Relaxed structures: Im-3m Na(100) on Pnma Ru4Si3(001)

5 cells of Na(100) on 4 of Ru4Si3(001), with [001] along [010]; the film is strained by −1.1% and −4.2% in the plane and +4.3% along its normal. The learned potential PET-MAD placed the film on the substrate, for up to three pairs of terminations. DFT then relaxed up to 6 Å on each side of the interface, with the rest of the substrate held and the rest of the film rigid, and the same atoms of each slab alone.

The interface (Na30Ru64Si48), relaxed in r2SCAN+rVV10:
142
Lattice="4.0071 0 0 0 20.689 0 0 0 43.2" pbc="T T F"
Si 1.004 2.55 7.538
Si 1.004 7.722 7.538
Si 1.004 12.894 7.538
Si 1.004 18.066 7.538
Ru 1.006 5.031 7.636
Ru 1.006 10.203 7.636
Ru 1.006 15.375 7.636
Ru 1.006 20.547 7.636
Ru 3.008 1.786 8.457
Ru 3.008 6.959 8.457
Ru 3.008 12.131 8.457
Ru 3.008 17.303 8.457
Si 3.011 4.556 8.911
Si 3.011 9.728 8.911
Si 3.011 14.901 8.911
Si 3.011 20.073 8.911
Ru 1.004 3.359 9.786
Ru 1.004 8.531 9.786
Ru 1.004 13.703 9.786
Ru 1.004 18.875 9.786
Ru 1.003 0.775 10.205
Ru 1.003 5.948 10.205
Ru 1.003 11.12 10.205
Ru 1.003 16.292 10.205
Si 3.009 1.975 10.912
Si 3.009 7.147 10.912
Si 3.009 12.319 10.912
Si 3.009 17.491 10.912
Ru 3.006 4.358 11.415
Ru 3.006 9.53 11.415
Ru 3.006 14.703 11.415
Ru 3.006 19.875 11.415
Ru 1.002 2.539 12.405
Ru 1.002 7.711 12.405
Ru 1.002 12.883 12.405
Ru 1.002 18.056 12.405
Si 1.002 5.148 12.461
Si 1.002 10.32 12.461
Si 1.002 15.492 12.461
Si 1.002 20.664 12.461
Ru 3.005 0.896 13.723
Si 3.005 3.367 13.654
Ru 3.005 6.068 13.723
Si 3.005 8.54 13.654
Ru 3.005 11.241 13.723
Si 3.005 13.712 13.654
Ru 3.005 16.413 13.723
Si 3.005 18.884 13.654
Ru 1.002 4.276 14.739
Ru 1.002 9.448 14.739
Ru 1.002 14.621 14.739
Ru 1.002 19.793 14.739
Si 1.002 1.805 14.808
Si 1.002 6.977 14.808
Si 1.002 12.149 14.808
Si 1.002 17.322 14.808
Si 3.005 0.025 16.001
Si 3.005 5.197 16.001
Si 3.005 10.369 16.001
Si 3.005 15.541 16.001
Ru 3.005 2.633 16.058
Ru 3.005 7.806 16.058
Ru 3.005 12.978 16.058
Ru 3.005 18.15 16.058
Ru 1.002 0.82 17.039
Ru 1.002 5.993 17.039
Ru 1.002 11.165 17.039
Ru 1.002 16.337 17.039
Si 1.002 3.228 17.477
Si 1.002 8.4 17.477
Si 1.002 13.572 17.477
Si 1.002 18.744 17.477
Ru 3.005 4.376 18.268
Ru 3.005 9.548 18.268
Ru 3.005 14.721 18.268
Ru 3.005 19.893 18.268
Ru 3.005 1.785 18.735
Ru 3.006 6.955 18.741
Ru 3.005 12.133 18.731
Ru 3.006 17.304 18.739
Si 1.002 0.736 19.667
Si 1.002 5.911 19.67
Si 1.002 11.07 19.653
Si 1.002 16.252 19.662
Ru 1.002 3.453 19.912
Ru 1.002 8.61 19.929
Ru 1.002 13.802 19.91
Ru 1.002 18.971 19.907
Ru 3.005 0.014 20.928
Ru 3.005 5.194 20.945
Ru 3.005 10.371 20.918
Ru 3.005 15.537 20.929
Si 3.005 2.66 20.968
Si 3.005 7.821 20.99
Si 3.006 13.002 20.972
Si 3.005 18.179 20.989
Ru 1.002 1.663 22.106
Ru 1.002 6.833 22.146
Ru 1.002 12.025 22.09
Ru 1.002 17.192 22.095
Si 1.002 4.321 22.23
Si 1.002 19.83 22.24
Si 1.002 9.527 22.256
Si 1.002 14.688 22.27
Si 3.005 0.875 23.222
Ru 3.005 8.68 23.25
Si 3.006 11.187 23.242
Si 3.006 16.339 23.24
Ru 3.006 3.444 23.254
Si 3.006 6.016 23.283
Ru 3.005 13.815 23.257
Ru 3.006 19.009 23.282
Na 1.002 0.104 25.13
Na 1.002 7.72 25.073
Na 1.002 12.554 25.065
Na 1.002 17.474 25.068
Na 1.002 4.568 25.18
Na 3.005 10.114 26.206
Na 3.006 14.958 26.203
Na 3.006 2.362 26.559
Na 3.006 18.999 27.264
Na 3.006 6.39 27.499
Na 1.004 12.64 28.845
Na 1.002 8.811 29.093
Na 1.002 16.608 29.055
Na 1.002 0.443 29.178
Na 1.002 4.186 29.199
Na 3.006 2.335 31.374
Na 3.006 6.473 31.374
Na 3.006 10.61 31.374
Na 3.006 14.748 31.374
Na 3.006 18.886 31.374
Na 1.001 0.263 33.535
Na 1.001 4.401 33.535
Na 1.001 8.538 33.535
Na 1.001 12.676 33.535
Na 1.001 16.814 33.535
Na 3.009 2.333 35.788
Na 3.009 6.47 35.788
Na 3.009 10.608 35.788
Na 3.009 14.746 35.788
Na 3.009 18.884 35.788

The strained slab of Im-3m Na(100) alone (Na30), relaxed in r2SCAN+rVV10:
30
Lattice="4.0071 0 0 0 20.689 0 0 0 24" pbc="T T F"
Na 1.005 0.275 6.506
Na 1.005 4.413 6.506
Na 1.005 8.551 6.506
Na 1.005 12.689 6.506
Na 1.005 16.827 6.506
Na 3.005 2.345 8.758
Na 3.005 6.483 8.758
Na 3.005 10.621 8.758
Na 3.005 14.759 8.758
Na 3.005 18.897 8.758
Na 1.001 0.278 10.923
Na 1.001 4.416 10.923
Na 1.001 8.553 10.923
Na 1.001 12.691 10.923
Na 1.001 16.829 10.923
Na 3.007 2.348 13.081
Na 3.007 6.486 13.081
Na 3.007 10.623 13.081
Na 3.007 14.761 13.081
Na 3.007 18.899 13.081
Na 1.002 0.276 15.241
Na 1.002 4.414 15.241
Na 1.002 8.552 15.241
Na 1.002 12.689 15.241
Na 1.002 16.827 15.241
Na 3.01 2.346 17.494
Na 3.01 6.484 17.494
Na 3.01 10.621 17.494
Na 3.01 14.759 17.494
Na 3.01 18.897 17.494

The interface (Na30Ru64Si48), relaxed in r2SCAN+rVV10:
142
Lattice="4.0071 0 0 0 20.689 0 0 0 43.2" pbc="T T F"
Ru 1 1.693 7.603
Si 1.004 4.391 7.576
Ru 1 6.865 7.603
Si 1.004 9.563 7.576
Ru 1 12.037 7.603
Si 1.004 14.735 7.576
Ru 1 17.21 7.603
Si 1.004 19.907 7.576
Si 3.003 0.82 8.561
Ru 3.006 3.535 8.649
Si 3.003 5.992 8.561
Ru 3.006 8.707 8.649
Si 3.003 11.164 8.561
Ru 3.006 13.879 8.649
Si 3.003 16.337 8.561
Ru 3.006 19.052 8.649
Si 1.002 2.562 9.809
Si 1.002 7.734 9.809
Si 1.002 12.906 9.809
Si 1.002 18.078 9.809
Ru 1.001 -0.002 9.925
Ru 1.001 5.17 9.925
Ru 1.001 10.343 9.925
Ru 1.001 15.515 9.925
Ru 3.006 1.77 10.865
Ru 3.006 6.943 10.865
Ru 3.006 12.115 10.865
Ru 3.006 17.287 10.865
Si 3.007 4.485 11.171
Si 3.007 9.657 11.171
Si 3.007 14.829 11.171
Si 3.007 20.001 11.171
Ru 1.003 3.389 12.068
Ru 1.003 8.561 12.068
Ru 1.003 13.733 12.068
Ru 1.003 18.906 12.068
Ru 1.002 0.796 12.535
Ru 1.002 5.968 12.535
Ru 1.002 11.141 12.535
Ru 1.002 16.313 12.535
Si 3.005 1.945 13.326
Si 3.005 7.117 13.326
Si 3.005 12.289 13.326
Si 3.005 17.462 13.326
Ru 3.005 4.352 13.764
Ru 3.005 9.524 13.764
Ru 3.005 14.697 13.764
Ru 3.005 19.869 13.764
Ru 1.002 2.539 14.746
Ru 1.002 7.711 14.746
Ru 1.002 12.883 14.746
Ru 1.002 18.056 14.746
Si 1.002 5.148 14.802
Si 1.002 10.32 14.802
Si 1.002 15.492 14.802
Si 1.002 20.664 14.802
Si 3.005 3.367 15.995
Si 3.005 8.54 15.995
Si 3.005 13.712 15.995
Si 3.005 18.884 15.995
Ru 3.005 0.896 16.064
Ru 3.005 6.068 16.064
Ru 3.005 11.241 16.064
Ru 3.005 16.413 16.064
Si 1.002 1.805 17.149
Ru 1.002 4.276 17.08
Si 1.002 6.977 17.149
Ru 1.002 9.448 17.08
Si 1.002 12.149 17.149
Ru 1.002 14.621 17.08
Si 1.002 17.322 17.149
Ru 1.002 19.793 17.08
Si 3.005 0.012 18.315
Si 3.005 5.179 18.318
Si 3.005 10.36 18.323
Si 3.005 15.527 18.316
Ru 3.005 2.614 18.378
Ru 3.005 7.789 18.377
Ru 3.005 12.956 18.381
Ru 3.005 18.132 18.376
Ru 1.002 0.797 19.403
Ru 1.002 5.97 19.392
Ru 1.002 11.144 19.411
Ru 1.002 16.316 19.4
Si 1.002 3.162 19.913
Si 1.002 8.337 19.89
Si 1.002 13.508 19.918
Si 1.002 18.681 19.916
Ru 3.005 4.37 20.58
Ru 3.005 9.541 20.584
Ru 3.005 14.714 20.572
Ru 3.005 19.888 20.574
Ru 3.005 6.955 21.041
Ru 3.005 17.305 21.05
Ru 3.005 1.791 21.062
Ru 3.005 12.121 21.068
Si 1.002 0.614 21.885
Si 1.002 5.771 21.883
Si 1.002 10.919 21.919
Si 1.002 16.154 21.894
Ru 1.002 3.41 22.336
Ru 1.002 8.551 22.302
Ru 1.002 13.802 22.329
Ru 1.002 18.939 22.344
Ru 3.005 0.052 23.171
Ru 3.005 5.267 23.192
Ru 3.005 10.385 23.218
Ru 3.005 15.586 23.186
Si 3.005 2.635 23.32
Si 3.005 7.786 23.293
Si 3.005 13.015 23.258
Si 3.005 18.159 23.281
Na 1.002 1.052 25.014
Na 1.001 12.032 25.041
Na 1.001 16.848 25.024
Na 1.002 4.335 25.145
Na 1.002 8.917 25.198
Na 3.001 14.511 26.204
Na 3.003 19.331 26.161
Na 3.004 6.559 26.404
Na 3.005 2.47 27.379
Na 3.005 10.656 27.387
Na 0.994 16.928 28.798
Na 1 0.092 29.034
Na 0.999 4.72 29.098
Na 1 8.414 29.141
Na 0.999 13.018 29.079
Na 3.002 2.43 31.346
Na 3.002 6.568 31.346
Na 3.002 10.705 31.346
Na 3.002 14.843 31.346
Na 3.002 18.981 31.346
Na 0.997 0.358 33.507
Na 0.997 4.496 33.507
Na 0.997 8.634 33.507
Na 0.997 12.771 33.507
Na 0.997 16.909 33.507
Na 3.005 2.428 35.759
Na 3.005 6.565 35.759
Na 3.005 10.703 35.759
Na 3.005 14.841 35.759
Na 3.005 18.979 35.759

The interface (Na30Ru64Si48), relaxed in r2SCAN+rVV10:
142
Lattice="4.0071 0 0 0 20.689 0 0 0 40.96" pbc="T T F"
Ru 3.009 2.197 6.54
Ru 3.009 7.369 6.54
Ru 3.009 12.541 6.54
Ru 3.009 17.713 6.54
Si 3.006 4.886 6.624
Si 3.006 10.058 6.624
Si 3.006 15.23 6.624
Si 3.006 20.402 6.624
Ru 1.008 3.312 7.326
Ru 1.008 8.485 7.326
Ru 1.008 13.657 7.326
Ru 1.008 18.829 7.326
Ru 1.002 0.66 7.763
Ru 1.002 5.832 7.763
Ru 1.002 11.005 7.763
Ru 1.002 16.177 7.763
Si 3.007 1.732 8.816
Si 3.007 6.904 8.816
Si 3.007 12.076 8.816
Si 3.007 17.248 8.816
Ru 3.007 4.321 9.047
Ru 3.007 9.493 9.047
Ru 3.007 14.665 9.047
Ru 3.007 19.837 9.047
Ru 1.002 2.518 9.964
Ru 1.002 7.69 9.964
Ru 1.002 12.862 9.964
Ru 1.002 18.035 9.964
Si 1.003 5.127 10.066
Si 1.003 10.299 10.066
Si 1.003 15.472 10.066
Si 1.003 20.644 10.066
Ru 3.005 0.896 11.319
Si 3.005 3.367 11.251
Ru 3.005 6.068 11.319
Si 3.005 8.54 11.251
Ru 3.005 11.241 11.319
Si 3.005 13.712 11.251
Ru 3.005 16.413 11.319
Si 3.005 18.884 11.251
Ru 1.002 4.276 12.335
Ru 1.002 9.448 12.335
Ru 1.002 14.621 12.335
Ru 1.002 19.793 12.335
Si 1.002 1.805 12.404
Si 1.002 6.977 12.404
Si 1.002 12.149 12.404
Si 1.002 17.322 12.404
Si 3.005 0.025 13.598
Si 3.005 5.197 13.598
Si 3.005 10.369 13.598
Si 3.005 15.541 13.598
Ru 3.005 2.633 13.654
Ru 3.005 7.806 13.654
Ru 3.005 12.978 13.654
Ru 3.005 18.15 13.654
Ru 1.002 0.82 14.635
Ru 1.002 5.993 14.635
Ru 1.002 11.165 14.635
Ru 1.002 16.337 14.635
Si 1.002 3.228 15.073
Si 1.002 8.4 15.073
Si 1.002 13.572 15.073
Si 1.002 18.744 15.073
Ru 3.005 4.376 15.864
Ru 3.005 9.548 15.864
Ru 3.005 14.721 15.864
Ru 3.005 19.893 15.864
Ru 3.005 1.79 16.346
Ru 3.005 6.962 16.346
Ru 3.005 12.134 16.346
Ru 3.005 17.307 16.346
Si 1.002 0.691 17.173
Si 1.002 5.867 17.171
Si 1.002 11.036 17.176
Si 1.002 16.215 17.174
Ru 1.002 3.44 17.522
Ru 1.002 8.609 17.523
Ru 1.002 13.79 17.513
Ru 1.002 18.952 17.524
Ru 3.006 0.034 18.543
Ru 3.006 15.556 18.544
Si 3.006 2.616 18.602
Ru 3.006 5.21 18.552
Si 3.006 7.796 18.608
Ru 3.006 10.379 18.559
Si 3.006 12.966 18.594
Si 3.006 18.129 18.597
Ru 1.002 1.707 19.747
Si 1.002 4.408 19.74
Ru 1.002 12.072 19.738
Si 1.002 14.751 19.744
Ru 1.002 6.896 19.763
Si 1.002 9.577 19.752
Ru 1.002 17.227 19.752
Si 1.002 19.922 19.758
Ru 3.006 3.415 20.871
Ru 3.006 8.596 20.892
Ru 3.006 13.785 20.856
Ru 3.006 18.944 20.857
Si 3.006 0.839 20.998
Si 3.006 6.018 20.985
Si 3.006 11.235 21.03
Si 3.006 16.393 21.046
Si 1.002 2.584 21.996
Ru 1.002 5.154 22.024
Si 1.002 7.734 22.046
Ru 1.002 10.381 22.02
Si 1.002 12.899 22.018
Ru 1.002 15.519 22.038
Si 1.002 18.052 22.015
Ru 1.002 0.013 22.05
Na 3.006 1.77 23.897
Na 3.006 6.287 23.95
Na 3.006 9.432 23.86
Na 3.006 14.25 23.853
Na 3.006 19.145 23.856
Na 1.004 11.816 24.994
Na 1.005 16.648 24.992
Na 1.004 4.047 25.299
Na 1.004 20.68 26.061
Na 1.004 8.077 26.297
Na 3.018 14.329 27.626
Na 3.009 18.287 27.833
Na 3.01 2.134 27.944
Na 3.01 10.496 27.875
Na 3.01 5.852 27.966
Na 1.008 4.016 30.165
Na 1.008 8.154 30.165
Na 1.008 12.292 30.165
Na 1.008 16.43 30.165
Na 1.008 20.567 30.165
Na 3.01 1.944 32.326
Na 3.01 6.082 32.326
Na 3.01 10.22 32.326
Na 3.01 14.358 32.326
Na 3.01 18.495 32.326
Na 1.011 4.014 34.578
Na 1.011 8.152 34.578
Na 1.011 12.29 34.578
Na 1.011 16.427 34.578
Na 1.011 20.565 34.578
